Relaxed structures from a DFT study of interstitial O in amorphous In-Ga-Zn oxide (In:Ga:Zn = 5:1:6)

They can include metastable forms and reference structures, such as a clean host or a free molecule. Learned potentials proposed many of the starting structures, and made any amorphous part.

A periodic cell (Ga6In30O91Zn36), relaxed in r2SCAN:
163
Lattice="12.7547 0 0 0 12.7547 0 0 0 12.7547" pbc="T T T"
O 10.508 1.204 0.045
Zn 12.462 8.396 0.037
In 1.276 11.62 0.024
O 7.293 0.771 0.122
O 2.021 1.084 0.239
In 8.75 2.376 0.203
Zn 10.276 6.015 0.45
Zn 4.664 10.12 0.369
O 0.924 4.29 0.458
Zn 9.78 9.241 0.551
O 6.886 3.315 0.717
In 11.776 3.378 0.692
O 3.164 11.377 1.082
O 9.217 11.727 1.273
In 6.426 5.2 1.442
Zn 3.082 4.621 1.468
O 6.931 7.332 1.473
O 3.579 8.591 1.604
O 12.739 12.165 1.647
O 4.727 1.162 1.706
O 9.957 7.594 1.653
O 0.363 7.703 1.707
O 6.202 10.069 1.66
Zn 0.555 5.711 1.78
In 10.693 0.492 1.999
O 9.323 10.46 2.034
In 6.782 1.082 2.11
In 1.255 1.331 2.165
O 11.503 5.098 2.157
O 8.919 1.799 2.306
O 12.112 2.108 2.26
O 4.759 4.823 2.616
In 5.354 8.367 2.647
O 2.401 2.966 2.711
O 8.119 5.023 2.717
O 2.171 5.775 2.825
Ga 2.954 11.15 2.873
Zn 7.598 10.369 3.022
In 8.417 7.04 3.098
In 11.54 7.769 3.114
In 2.043 7.913 3.085
In 4.398 2.661 3.333
O 1.648 9.98 3.434
O 7.196 12.228 3.489
O 6.428 2.485 3.645
In 12.659 11.272 3.566
O 1.887 12.632 3.592
In 8.339 3.235 3.79
O 11.336 9.673 3.822
O 10.781 12.541 3.913
Ga 11.26 4.821 4.001
O 6.296 6.964 4.025
O 4.361 10.771 3.959
Zn 1.76 4.189 4.112
O 10.268 6.497 4.276
O 3.772 7.854 4.331
O 8.162 8.893 4.283
Zn 8.766 0.059 4.518
O 0.414 7.568 4.541
Zn 5.515 12.261 4.538
In 4.541 5.838 4.593
O 10.159 3.578 4.662
O 4.251 1.08 4.785
O 0.12 4.684 4.878
O 3.574 4.053 4.984
Zn 9.76 9.862 5.017
Ga 2.585 0.426 5.234
O 8.372 1.714 5.499
Zn 12.69 9.209 5.572
In 3.507 9.653 5.6
O 12.731 11.266 5.729
In 6.716 7.901 5.848
O 9.257 11.514 5.939
Zn 11.103 12.282 5.86
O 1.779 1.845 6.032
Zn 0.48 6.266 6.011
Zn 10.059 2.397 6.239
Zn 10.095 7.06 6.17
O 5.513 9.495 6.237
O 10.851 8.861 6.34
O 6.215 12.463 6.336
O 2.975 11.741 6.378
Zn 3.433 2.824 6.486
O 1.69 9.238 6.575
O 5.113 6.437 6.652
In 6.675 1.746 6.811
O 8.238 6.849 6.822
O 11.258 1.094 6.924
O 6.549 3.811 6.855
O 11.558 6.191 7.045
Zn 8.159 4.831 7.238
Zn 7.83 11.725 7.24
Zn 0.331 1.809 7.306
Zn 1.237 11.227 7.314
Zn 4.511 12.446 7.348
O 9.697 3.78 7.547
O 1.759 6.518 7.545
Zn 3.598 7.162 7.703
O 4.62 1.599 7.756
Ga 11.23 4.67 7.922
O 0.034 3.626 8.141
O 3.458 3.924 8.076
Zn 5.743 9.817 8.144
Zn 1.136 8.328 8.246
Zn 10.893 9.015 8.194
O 0.569 0.09 8.326
In 5.458 4.929 8.284
O 7.601 10.191 8.343
O 7.442 0.664 8.524
Zn 1.777 4.783 8.495
O 4.024 8.883 8.577
Zn 11.341 12.607 8.55
Zn 8.005 7.234 8.875
O 4.821 11.428 8.975
O 7.559 5.343 9.101
O 1.379 10.254 9.121
O 10.775 10.802 9.143
Ga 3.986 2.428 9.314
O 4.285 6.311 9.449
O 9.616 8.147 9.407
O 12.339 8.243 9.384
O 10.616 1.133 9.813
O 10.906 5.039 9.776
Zn 8.739 1.1 9.877
Zn 1.552 0.209 9.952
O 2.358 1.97 9.99
In 3.266 10.347 10.012
Zn 12.408 3.742 10.105
O 5.092 3.773 10.082
Zn 4.975 7.987 10.122
O 6.844 8.178 10.127
In 8.803 10.014 10.074
In 6.194 12.469 10.111
O 1.462 4.622 10.427
Zn 10.982 7.08 10.395
In 12.421 10.153 10.441
In 8.957 4.638 10.586
O 8.155 11.957 10.728
O 4.962 1.272 10.854
O 8.081 2.737 10.889
O 2.735 11.993 11.171
O 12.697 12.23 11.2
Ga 11.546 0.903 11.345
In 4.052 5.398 11.308
O 12.545 2.478 11.529
O 4.106 9.079 11.495
In 5.993 2.872 11.715
O 9.005 6.416 11.701
In 1.93 2.894 11.83
Zn 0.871 5.843 11.784
O 11.108 9.483 11.96
O 5.515 11.554 12.024
O 11.916 6.615 12.072
In 7.28 7.521 12.091
O 8.21 9.491 12.129
O 1.173 9.58 12.121
O 5.917 5.836 12.19
O 2.598 6.456 12.377
O 3.77 3.708 12.569
O 10.011 4.076 12.616
Zn 2.655 8.333 12.616
In 4.062 0.309 12.653
In 7.512 11.418 12.747

A periodic cell (Ga6In30O91Zn36), relaxed in HSE06:
163
Lattice="12.7547 0 0 0 12.7547 0 0 0 12.7547" pbc="T T T"
O 10.476 1.159 0.034
Zn 12.476 8.402 0.04
In 1.29 11.616 0.025
O 7.314 0.818 0.108
O 2.033 1.087 0.239
In 8.778 2.404 0.209
Zn 10.293 6.03 0.438
Zn 4.694 10.146 0.383
O 0.929 4.31 0.453
O 6.921 3.371 0.647
Zn 9.777 9.248 0.553
In 11.801 3.402 0.7
O 3.172 11.379 1.092
O 9.189 11.726 1.302
In 6.42 5.199 1.442
Zn 3.071 4.593 1.484
O 6.952 7.317 1.481
O 3.545 8.546 1.629
O 12.753 12.157 1.642
O 4.751 1.183 1.673
O 9.962 7.6 1.659
O 0.346 7.706 1.724
O 6.142 10 1.721
Zn 0.553 5.728 1.776
In 10.698 0.5 1.986
O 9.28 10.473 2.022
In 6.791 1.079 2.094
In 1.265 1.317 2.154
O 12.129 2.091 2.217
O 11.511 5.092 2.163
O 8.921 1.804 2.293
O 4.758 4.822 2.612
In 5.325 8.293 2.623
O 2.405 2.946 2.718
O 8.094 5.028 2.739
O 2.164 5.772 2.828
Ga 2.936 11.145 2.877
Zn 7.558 10.353 3.013
In 8.419 7.037 3.089
In 11.534 7.778 3.123
In 2.027 7.909 3.1
In 4.405 2.661 3.324
O 1.622 9.979 3.408
O 7.175 12.231 3.47
O 6.436 2.503 3.584
In 12.648 11.267 3.55
O 1.885 12.638 3.588
In 8.341 3.233 3.771
O 11.325 9.678 3.811
O 10.776 12.544 3.882
Ga 11.261 4.824 4.002
O 6.264 6.949 4.021
O 4.317 10.8 3.997
Zn 1.762 4.182 4.112
O 10.269 6.497 4.269
O 3.746 7.842 4.35
O 8.147 8.867 4.28
Zn 8.745 0.06 4.504
O 0.402 7.577 4.548
Zn 5.506 12.276 4.539
O 10.163 3.562 4.625
In 4.523 5.834 4.598
O 4.252 1.096 4.772
O 0.12 4.692 4.875
O 3.581 4.051 4.979
Zn 9.747 9.847 5.011
Ga 2.593 0.43 5.222
O 8.351 1.72 5.487
Zn 12.686 9.224 5.566
In 3.507 9.652 5.601
O 12.725 11.27 5.707
In 6.697 7.87 5.834
Zn 11.096 12.288 5.826
O 9.245 11.512 5.915
O 1.79 1.843 6.03
Zn 0.469 6.271 6.02
Zn 10.052 2.396 6.217
Zn 10.09 7.062 6.167
O 10.844 8.864 6.344
O 5.494 9.446 6.258
O 6.212 12.469 6.34
O 2.976 11.758 6.379
Zn 3.439 2.827 6.491
O 1.697 9.258 6.576
O 5.115 6.406 6.654
In 6.687 1.737 6.837
O 8.223 6.856 6.824
O 11.248 1.083 6.912
O 6.55 3.789 6.896
O 11.548 6.192 7.051
Zn 7.826 11.711 7.228
Zn 0.324 1.8 7.283
Zn 8.151 4.832 7.253
Zn 1.242 11.237 7.305
Zn 4.508 12.453 7.356
O 9.704 3.791 7.508
O 1.764 6.523 7.56
Zn 3.619 7.135 7.728
O 4.628 1.602 7.768
Ga 11.227 4.667 7.918
O 0.018 3.616 8.132
O 3.463 3.918 8.094
Zn 10.891 9.031 8.2
Zn 5.727 9.804 8.154
O 0.577 0.092 8.326
In 5.463 4.911 8.303
Zn 1.162 8.344 8.257
O 7.582 10.211 8.372
O 7.444 0.665 8.532
Zn 1.772 4.779 8.504
O 4.014 8.863 8.619
Zn 11.358 12.615 8.56
Zn 8.001 7.236 8.888
O 4.814 11.42 8.982
O 7.568 5.341 9.114
O 1.386 10.266 9.138
O 10.776 10.806 9.16
Ga 3.992 2.429 9.322
O 9.615 8.152 9.417
O 12.346 8.267 9.377
O 4.317 6.286 9.468
O 10.635 1.132 9.825
O 10.892 5.03 9.769
Zn 8.757 1.108 9.871
Zn 1.555 0.208 9.962
O 2.382 1.958 10.017
In 3.264 10.343 10.026
Zn 12.385 3.706 10.096
O 5.111 3.754 10.101
O 6.841 8.172 10.147
In 8.802 10.01 10.071
In 6.196 12.45 10.094
Zn 4.968 7.976 10.158
O 1.414 4.587 10.416
Zn 11.014 7.079 10.364
In 12.422 10.157 10.451
In 8.961 4.652 10.594
O 8.159 11.963 10.703
O 4.986 1.251 10.852
O 8.123 2.748 10.882
O 2.75 11.988 11.182
O 12.71 12.23 11.208
In 4.078 5.387 11.33
Ga 11.551 0.895 11.362
O 4.125 9.116 11.514
O 12.54 2.471 11.553
In 6.055 2.815 11.682
O 8.981 6.399 11.724
In 1.922 2.9 11.829
Zn 0.877 5.843 11.756
O 11.126 9.509 11.985
O 11.922 6.629 12.056
In 7.286 7.532 12.105
O 8.207 9.518 12.126
O 1.178 9.591 12.122
O 5.562 11.581 12.053
O 5.88 5.911 12.23
O 2.595 6.491 12.281
In 4.064 0.31 12.65
O 3.737 3.722 12.567
O 10.044 4.074 12.62
Zn 2.676 8.346 12.62
In 7.569 11.478 12.699

A periodic cell (Ga6In30O91Zn36, charge -1, net moment 1 μB), relaxed in r2SCAN:
163
Lattice="12.7547 0 0 0 12.7547 0 0 0 12.7547" pbc="T T T"
Zn 2.734 8.401 0.032
In 1.319 11.63 0.023
O 7.303 0.867 0.115
Zn 12.495 8.42 0.067
In 8.838 2.417 0.233
Zn 4.895 10.156 0.178
O 2.017 1.041 0.273
Zn 10.278 6.141 0.388
O 6.981 3.446 0.625
O 0.971 4.369 0.578
Zn 9.801 9.51 0.604
In 11.819 3.506 0.814
O 3.315 11.26 0.901
In 6.38 5.268 1.419
O 9.189 11.229 1.441
O 6.905 7.42 1.47
O 6.305 10.199 1.528
O 4.767 1.247 1.592
Zn 2.991 4.509 1.573
O 9.941 7.734 1.579
O 12.747 12.034 1.652
O 0.383 7.72 1.764
In 10.635 0.291 1.919
O 3.554 8.753 1.851
Zn 0.66 5.714 2.026
In 6.781 1.123 2.106
O 12.017 1.973 2.104
In 1.194 1.206 2.226
O 8.923 1.783 2.297
O 11.56 5.185 2.256
O 4.744 4.727 2.568
In 5.479 8.663 2.731
Ga 3.161 10.857 2.687
O 2.308 2.9 2.82
O 8.046 5.1 2.754
Zn 7.853 10.565 2.774
O 2.335 5.874 2.934
In 8.381 7.127 3.04
In 11.485 7.802 3.087
In 1.986 7.967 3.23
O 2.709 12.658 3.165
In 4.373 2.616 3.338
O 7.163 12.276 3.467
O 6.424 2.518 3.62
O 11.189 9.748 3.626
O 1.723 10.067 3.577
In 12.655 11.237 3.649
In 8.33 3.269 3.759
O 4.562 10.521 3.892
O 10.617 12.508 3.892
O 6.093 7.065 3.995
O 8.169 9.04 3.973
Ga 11.244 4.886 4.082
O 0.802 0.338 4.208
O 10.208 6.539 4.258
In 4.228 5.845 4.374
Zn 8.718 0.092 4.522
Zn 1.66 3.617 4.547
Zn 5.487 12.206 4.529
O 0.288 7.588 4.59
O 10.134 3.614 4.666
O 3.508 7.802 4.67
O 4.289 1.111 4.893
O 0.133 4.679 4.906
Zn 9.695 9.886 4.944
O 3.607 3.988 5.008
Ga 2.509 0.475 5.059
O 8.349 1.747 5.493
In 3.457 9.682 5.638
Zn 12.604 9.139 5.69
Zn 11.039 12.303 5.825
In 6.419 7.665 5.949
O 12.521 11.09 5.864
O 9.191 11.499 5.949
O 1.849 2.04 5.974
Zn 0.471 6.249 6.05
Zn 10.04 2.41 6.235
Zn 9.983 7.037 6.165
O 2.903 11.775 6.241
O 10.7 8.84 6.296
O 5.478 9.43 6.337
O 6.176 12.426 6.337
Zn 3.62 2.791 6.539
O 1.636 9.255 6.64
O 4.993 6.3 6.713
In 6.66 1.715 6.807
O 8.129 6.826 6.814
O 11.29 1.12 6.865
O 6.521 3.767 6.937
O 11.479 6.168 6.995
Zn 0.37 1.854 7.237
Zn 7.803 11.72 7.231
Zn 8.121 4.79 7.278
Zn 1.191 11.229 7.28
Zn 4.418 12.448 7.29
O 9.686 3.773 7.564
O 1.677 6.477 7.617
Zn 3.524 7.093 7.723
O 4.642 1.562 7.816
Ga 11.219 4.669 7.939
Zn 10.883 9.071 8.143
O 0.014 3.623 8.179
O 3.455 3.859 8.166
Zn 5.657 9.773 8.223
O 0.631 0.142 8.259
Zn 1.14 8.338 8.297
In 5.418 4.881 8.363
O 7.515 0.7 8.495
Zn 11.405 12.67 8.524
Zn 1.786 4.735 8.591
O 3.928 8.81 8.637
O 7.371 10.527 8.664
Zn 7.975 7.233 8.903
O 4.694 11.427 8.92
O 7.545 5.344 9.127
O 1.348 10.292 9.144
O 10.801 10.852 9.109
Ga 4.025 2.369 9.408
O 9.572 8.215 9.352
O 12.287 8.285 9.357
O 4.192 6.23 9.505
O 10.726 1.226 9.78
O 10.889 5.07 9.784
Zn 1.559 0.217 9.926
Zn 8.832 1.119 9.858
In 6.298 12.323 9.941
In 3.232 10.321 10.037
O 2.365 1.968 10.065
O 6.758 8.167 10.081
In 8.891 10.104 10.093
O 5.127 3.739 10.186
Zn 12.354 3.727 10.159
Zn 4.896 7.888 10.166
Zn 10.967 7.122 10.369
O 1.383 4.601 10.513
In 12.423 10.185 10.455
In 8.949 4.66 10.599
O 8.322 12.075 10.749
O 5.03 1.198 10.769
O 8.192 2.734 10.888
O 2.745 12.005 11.141
O 12.725 12.263 11.183
Ga 11.54 0.909 11.377
In 4.045 5.354 11.403
O 4.126 9.068 11.526
O 12.476 2.514 11.657
In 6.123 2.702 11.704
O 8.989 6.461 11.657
In 1.883 2.872 11.899
Zn 0.897 5.886 11.875
O 5.669 11.602 11.887
O 11.138 9.529 11.979
O 11.918 6.669 12.056
In 7.278 7.609 12.08
O 8.244 9.531 12.07
O 1.21 9.581 12.147
O 5.867 5.986 12.214
O 2.613 6.554 12.379
In 4.088 0.288 12.584
O 3.691 3.695 12.634
O 10.316 0.906 12.71
O 10.061 4.14 12.677
In 7.656 11.541 12.712

A periodic cell (Ga6In30O91Zn36, charge -1, net moment 1 μB), relaxed in HSE06:
163
Lattice="12.7547 0 0 0 12.7547 0 0 0 12.7547" pbc="T T T"
Zn 2.749 8.404 0.046
In 1.331 11.626 0.025
O 7.332 0.887 0.112
Zn 12.508 8.424 0.066
In 8.857 2.433 0.234
Zn 4.895 10.194 0.177
O 2.023 1.043 0.266
Zn 10.304 6.144 0.371
O 7.013 3.493 0.563
O 0.968 4.373 0.576
Zn 9.802 9.517 0.583
In 11.836 3.504 0.821
O 3.317 11.27 0.92
In 6.383 5.266 1.422
O 9.177 11.233 1.419
O 6.926 7.415 1.475
O 6.298 10.182 1.53
O 4.793 1.274 1.556
Zn 2.972 4.482 1.566
O 9.964 7.739 1.573
O 0.005 12.037 1.65
O 0.374 7.724 1.779
In 10.647 0.315 1.919
O 3.549 8.745 1.887
Zn 0.654 5.73 2.012
In 6.79 1.126 2.091
O 12.044 1.966 2.088
In 1.213 1.198 2.211
O 8.927 1.804 2.286
O 11.566 5.169 2.254
O 4.735 4.718 2.537
In 5.491 8.655 2.699
Ga 3.153 10.834 2.697
O 2.319 2.883 2.821
O 8.014 5.121 2.787
Zn 7.847 10.569 2.753
O 2.34 5.889 2.911
In 8.412 7.135 3.008
In 11.487 7.821 3.094
O 2.68 12.636 3.176
In 4.385 2.616 3.325
In 1.968 7.968 3.254
O 7.152 12.285 3.447
O 6.436 2.543 3.562
O 11.205 9.757 3.638
O 1.702 10.056 3.562
In 12.663 11.244 3.635
In 8.333 3.276 3.745
O 8.183 9.029 3.938
O 4.544 10.502 3.909
O 10.602 12.516 3.869
O 6.003 7.082 3.995
Ga 11.253 4.888 4.077
O 0.819 0.342 4.195
O 10.218 6.543 4.241
In 4.171 5.847 4.304
Zn 8.699 0.1 4.518
Zn 5.484 12.2 4.525
Zn 1.663 3.592 4.552
O 10.134 3.615 4.639
O 0.272 7.593 4.595
O 3.41 7.75 4.757
O 4.299 1.112 4.861
O 0.143 4.683 4.891
Zn 9.691 9.879 4.944
O 3.616 3.996 4.992
Ga 2.531 0.476 5.057
O 8.329 1.758 5.487
In 3.455 9.662 5.646
Zn 12.596 9.159 5.68
O 12.52 11.109 5.841
Zn 11.03 12.31 5.797
In 6.382 7.615 5.948
O 9.179 11.502 5.932
O 1.862 2.033 5.973
Zn 0.468 6.25 6.055
Zn 10.033 2.413 6.218
Zn 9.981 7.039 6.152
O 2.918 11.777 6.236
O 10.694 8.842 6.304
O 6.176 12.431 6.335
O 5.456 9.38 6.354
Zn 3.625 2.815 6.543
O 1.628 9.286 6.648
In 6.67 1.705 6.834
O 5.019 6.28 6.783
O 8.116 6.827 6.801
O 11.282 1.115 6.856
O 6.517 3.742 6.984
O 11.47 6.16 6.988
Zn 0.367 1.848 7.232
Zn 7.793 11.702 7.226
Zn 8.109 4.789 7.289
Zn 1.194 11.24 7.268
Zn 4.424 12.448 7.299
O 9.688 3.782 7.537
O 1.675 6.483 7.634
Zn 3.533 7.067 7.747
O 4.642 1.563 7.815
Ga 11.213 4.667 7.933
O 0 3.619 8.172
O 3.461 3.857 8.183
Zn 10.873 9.081 8.152
Zn 5.644 9.757 8.23
O 0.635 0.143 8.261
Zn 1.164 8.356 8.307
In 5.426 4.873 8.398
O 7.509 0.684 8.506
Zn 11.415 12.676 8.529
Zn 1.786 4.735 8.601
O 3.908 8.797 8.672
O 7.372 10.508 8.661
Zn 7.969 7.235 8.903
O 4.698 11.416 8.931
O 7.558 5.343 9.14
O 10.795 10.854 9.124
O 1.354 10.309 9.168
O 12.294 8.307 9.348
Ga 4.037 2.368 9.413
O 9.569 8.214 9.364
O 4.197 6.208 9.543
O 10.732 1.209 9.797
O 10.875 5.065 9.775
Zn 1.562 0.211 9.937
Zn 8.836 1.111 9.862
In 6.294 12.312 9.942
O 2.387 1.954 10.076
O 6.745 8.147 10.092
In 8.882 10.099 10.085
In 3.231 10.321 10.05
O 5.146 3.724 10.202
Zn 12.335 3.711 10.152
Zn 4.879 7.88 10.193
Zn 10.999 7.121 10.341
O 1.35 4.578 10.507
In 12.423 10.191 10.457
In 8.95 4.667 10.604
O 8.312 12.063 10.738
O 5.049 1.191 10.771
O 8.224 2.738 10.882
O 2.76 12.001 11.155
O 12.735 12.261 11.194
Ga 11.548 0.903 11.391
In 4.061 5.349 11.431
O 4.129 9.091 11.54
O 12.479 2.507 11.66
In 6.171 2.672 11.681
O 8.967 6.435 11.685
In 1.873 2.869 11.883
Zn 0.911 5.878 11.862
O 5.692 11.63 11.904
O 11.933 6.681 12.039
O 11.16 9.545 11.984
In 7.285 7.605 12.08
O 8.24 9.533 12.055
O 1.219 9.59 12.162
O 5.84 6.031 12.252
O 2.616 6.568 12.349
In 4.087 0.3 12.586
O 3.655 3.698 12.617
O 10.324 0.911 12.719
O 10.092 4.13 12.68
In 7.677 11.559 12.695

A periodic cell (Ga6In30O91Zn36, charge -2), relaxed in r2SCAN:
163
Lattice="12.7547 0 0 0 12.7547 0 0 0 12.7547" pbc="T T T"
Zn 2.755 8.382 0.025
In 1.323 11.615 0.026
O 7.317 0.863 0.114
Zn 12.513 8.416 0.06
In 8.849 2.412 0.216
Zn 4.902 10.134 0.182
O 2.006 1.02 0.308
Zn 10.294 6.123 0.392
O 7.021 3.492 0.588
O 0.953 4.351 0.57
Zn 9.803 9.502 0.61
In 11.82 3.457 0.818
O 3.332 11.223 0.903
In 6.383 5.274 1.433
O 9.19 11.225 1.44
O 4.825 1.325 1.515
O 6.937 7.422 1.472
O 6.338 10.224 1.518
Zn 2.99 4.481 1.585
O 9.968 7.725 1.578
O 0.017 11.975 1.666
O 0.395 7.717 1.762
O 3.622 8.639 1.811
In 10.621 0.261 1.919
Zn 0.646 5.695 2.028
In 6.811 1.109 2.116
O 12.024 1.922 2.096
O 11.553 5.15 2.248
In 1.197 1.138 2.304
O 8.931 1.813 2.275
O 4.748 4.716 2.57
In 5.517 8.675 2.712
Ga 3.239 10.999 2.72
O 2.295 2.887 2.828
O 8.041 5.111 2.785
Zn 7.879 10.587 2.824
O 2.325 5.848 2.92
In 8.404 7.142 3.049
In 11.502 7.815 3.098
In 2.038 7.95 3.186
O 2.79 12.714 3.174
In 4.359 2.574 3.334
O 7.166 12.294 3.502
O 6.417 2.517 3.605
O 11.231 9.775 3.59
O 1.86 10.055 3.598
In 0.035 11.154 3.632
In 8.325 3.26 3.762
O 4.623 10.513 3.883
O 10.515 12.504 3.888
O 6.097 7.081 3.998
O 8.235 9.05 3.977
Ga 11.241 4.877 4.081
O 0.591 0.383 4.304
O 10.231 6.535 4.254
In 4.242 5.835 4.369
Zn 1.663 3.617 4.56
O 0.319 7.618 4.576
Zn 5.479 12.243 4.551
Zn 8.72 0.055 4.67
O 10.132 3.606 4.674
O 3.486 7.765 4.698
O 0.135 4.694 4.895
Ga 2.421 0.464 4.992
O 4.26 1.15 4.96
O 3.605 3.993 5.012
Zn 9.808 10.034 4.97
Zn 11.679 0.126 5.384
O 8.313 1.775 5.522
In 3.425 9.688 5.584
Zn 12.613 9.151 5.712
In 6.42 7.682 5.949
O 12.503 11.106 5.854
O 1.833 2.047 5.975
Zn 0.476 6.27 6.034
O 9.094 11.458 6.005
Zn 9.979 7.055 6.152
O 2.863 11.773 6.201
Zn 9.985 2.433 6.276
O 10.724 8.834 6.282
O 5.434 9.42 6.342
O 6.121 12.418 6.371
Zn 3.632 2.746 6.516
O 1.636 9.251 6.65
O 5.013 6.301 6.727
In 6.633 1.696 6.843
O 8.129 6.829 6.812
O 11.32 1.214 6.866
O 6.509 3.755 6.957
O 11.48 6.177 6.98
Zn 7.732 11.649 7.242
Zn 0.418 1.91 7.317
Zn 8.097 4.799 7.28
Zn 1.168 11.234 7.264
Zn 4.344 12.455 7.279
O 9.676 3.808 7.591
O 1.675 6.482 7.613
Zn 3.524 7.096 7.697
O 4.628 1.545 7.851
Ga 11.22 4.695 7.945
Zn 10.869 9.088 8.128
O 0.021 3.665 8.201
O 3.449 3.838 8.155
Zn 5.578 9.785 8.216
O 0.608 0.149 8.253
Zn 1.136 8.342 8.304
In 5.4 4.867 8.371
Zn 11.341 12.634 8.389
O 7.478 0.685 8.522
Zn 1.808 4.753 8.6
O 3.889 8.791 8.66
O 7.281 10.522 8.724
Zn 7.967 7.225 8.904
O 4.627 11.434 8.919
O 7.535 5.34 9.136
O 1.327 10.307 9.141
O 10.776 10.847 9.101
O 9.559 8.222 9.342
Ga 4.008 2.363 9.424
O 12.274 8.289 9.353
O 4.171 6.213 9.504
O 10.707 1.163 9.735
O 10.889 5.086 9.789
Zn 1.534 0.198 9.923
Zn 8.814 1.09 9.865
In 6.261 12.305 9.941
O 2.343 1.954 10.07
O 6.751 8.134 10.093
In 8.864 10.103 10.089
In 3.199 10.308 10.057
O 5.119 3.727 10.204
Zn 12.361 3.758 10.177
Zn 4.888 7.868 10.161
Zn 10.954 7.135 10.375
In 12.399 10.194 10.445
O 1.4 4.593 10.52
In 8.945 4.648 10.596
O 5.008 1.19 10.786
O 8.307 12.058 10.761
O 8.19 2.72 10.879
O 2.732 12.004 11.15
O 12.721 12.248 11.192
Ga 11.524 0.889 11.335
In 4.035 5.34 11.409
O 4.136 9.062 11.518
O 12.465 2.495 11.63
In 6.106 2.675 11.738
O 8.996 6.449 11.66
In 1.871 2.84 11.918
Zn 0.888 5.871 11.879
O 5.657 11.593 11.89
O 11.148 9.525 11.988
O 11.92 6.672 12.053
In 7.282 7.594 12.082
O 8.25 9.515 12.07
O 1.23 9.569 12.132
O 5.838 6.006 12.238
O 2.6 6.544 12.361
In 4.077 0.278 12.6
O 3.677 3.682 12.64
O 10.332 0.899 12.701
O 10.085 4.129 12.66
In 7.643 11.524 12.722

A periodic cell (Ga6In30O91Zn36, charge -2), relaxed in HSE06:
163
Lattice="12.7547 0 0 0 12.7547 0 0 0 12.7547" pbc="T T T"
Zn 2.773 8.382 0.041
In 1.337 11.611 0.027
O 7.339 0.878 0.114
Zn 12.529 8.421 0.058
In 8.864 2.425 0.22
Zn 4.907 10.167 0.178
O 2.013 1.022 0.303
Zn 10.323 6.126 0.381
O 7.041 3.523 0.531
O 0.95 4.354 0.571
Zn 9.806 9.512 0.59
In 11.835 3.454 0.825
O 3.337 11.23 0.913
In 6.388 5.265 1.432
O 9.182 11.234 1.422
O 4.835 1.318 1.513
O 6.95 7.413 1.476
O 6.337 10.206 1.516
Zn 2.963 4.448 1.575
O 9.991 7.733 1.575
O 0.042 11.971 1.667
O 0.387 7.725 1.778
O 3.615 8.633 1.846
In 10.625 0.278 1.921
Zn 0.639 5.715 2.014
In 6.815 1.117 2.104
O 12.046 1.907 2.071
O 11.557 5.135 2.244
In 1.214 1.125 2.295
O 8.93 1.834 2.266
O 4.737 4.705 2.532
In 5.527 8.667 2.688
Ga 3.245 10.984 2.724
O 2.303 2.869 2.832
O 8.015 5.131 2.808
Zn 7.871 10.596 2.806
O 2.33 5.864 2.897
In 8.43 7.15 3.017
In 11.502 7.842 3.106
In 2.02 7.955 3.206
O 2.786 12.695 3.177
In 4.368 2.576 3.328
O 7.153 12.307 3.482
O 6.425 2.547 3.553
O 11.259 9.793 3.607
O 1.859 10.051 3.597
In 0.061 11.166 3.628
In 8.326 3.269 3.749
O 8.248 9.04 3.936
O 4.617 10.497 3.893
O 10.496 12.532 3.875
O 6.015 7.091 3.998
Ga 11.247 4.884 4.074
O 10.24 6.544 4.236
O 0.601 0.391 4.293
In 4.179 5.838 4.281
Zn 5.474 12.245 4.547
Zn 1.664 3.595 4.566
O 10.129 3.613 4.647
O 0.306 7.625 4.578
Zn 8.701 0.066 4.666
O 3.407 7.721 4.762
O 4.263 1.159 4.938
O 0.144 4.702 4.878
Ga 2.433 0.466 4.986
O 3.612 4.009 4.996
Zn 9.805 10.027 4.971
Zn 11.68 0.13 5.361
O 8.292 1.79 5.52
In 3.419 9.672 5.581
Zn 12.606 9.168 5.705
O 12.511 11.121 5.838
O 1.844 2.045 5.974
Zn 0.471 6.273 6.037
In 6.376 7.631 5.95
O 9.058 11.45 5.98
Zn 9.973 7.059 6.14
O 2.876 11.776 6.191
Zn 9.98 2.442 6.256
O 10.72 8.838 6.291
O 5.408 9.373 6.353
O 6.116 12.429 6.37
Zn 3.638 2.768 6.516
O 1.632 9.276 6.656
O 11.316 1.214 6.847
O 5.039 6.292 6.814
O 8.112 6.832 6.801
In 6.643 1.689 6.873
O 6.504 3.734 7.007
O 11.47 6.171 6.971
Zn 7.71 11.626 7.235
Zn 0.412 1.908 7.307
Zn 8.084 4.799 7.295
Zn 1.177 11.244 7.254
Zn 4.345 12.459 7.286
O 9.677 3.819 7.564
O 1.67 6.488 7.632
Zn 3.528 7.073 7.729
O 4.627 1.549 7.85
Ga 11.213 4.696 7.941
Zn 10.857 9.097 8.138
O 0.006 3.663 8.195
O 3.453 3.836 8.171
Zn 5.554 9.774 8.218
O 0.61 0.15 8.253
Zn 1.156 8.359 8.315
In 5.405 4.861 8.407
Zn 11.352 12.644 8.391
O 7.468 0.672 8.538
Zn 1.805 4.751 8.611
O 3.869 8.779 8.699
O 7.271 10.506 8.725
Zn 7.959 7.227 8.905
O 4.624 11.427 8.928
O 10.766 10.849 9.115
O 7.55 5.338 9.154
O 1.33 10.322 9.165
O 12.278 8.311 9.346
Ga 4.016 2.362 9.428
O 9.553 8.222 9.355
O 4.173 6.191 9.549
O 10.711 1.144 9.751
O 10.875 5.084 9.783
Zn 1.535 0.192 9.931
Zn 8.818 1.075 9.871
In 6.254 12.289 9.942
O 2.361 1.941 10.079
O 6.742 8.113 10.112
In 8.849 10.096 10.084
In 3.196 10.307 10.074
O 5.135 3.711 10.217
Zn 12.34 3.742 10.17
Zn 4.876 7.859 10.19
Zn 10.983 7.136 10.353
In 12.395 10.203 10.445
O 1.366 4.569 10.516
In 8.948 4.656 10.607
O 5.024 1.183 10.79
O 8.294 12.044 10.753
O 8.225 2.724 10.876
O 2.744 12.001 11.162
O 12.728 12.245 11.203
Ga 11.528 0.881 11.35
In 4.054 5.331 11.442
O 4.14 9.081 11.532
O 12.465 2.486 11.633
In 6.163 2.646 11.7
O 8.981 6.426 11.691
In 1.858 2.834 11.903
Zn 0.904 5.862 11.868
O 5.678 11.62 11.904
O 11.936 6.682 12.04
O 11.171 9.541 11.995
In 7.291 7.589 12.087
O 8.247 9.516 12.06
O 1.242 9.576 12.145
O 5.822 6.036 12.27
O 2.606 6.554 12.337
In 4.077 0.291 12.603
O 3.638 3.68 12.623
O 10.333 0.898 12.71
O 10.111 4.117 12.664
In 7.659 11.538 12.71
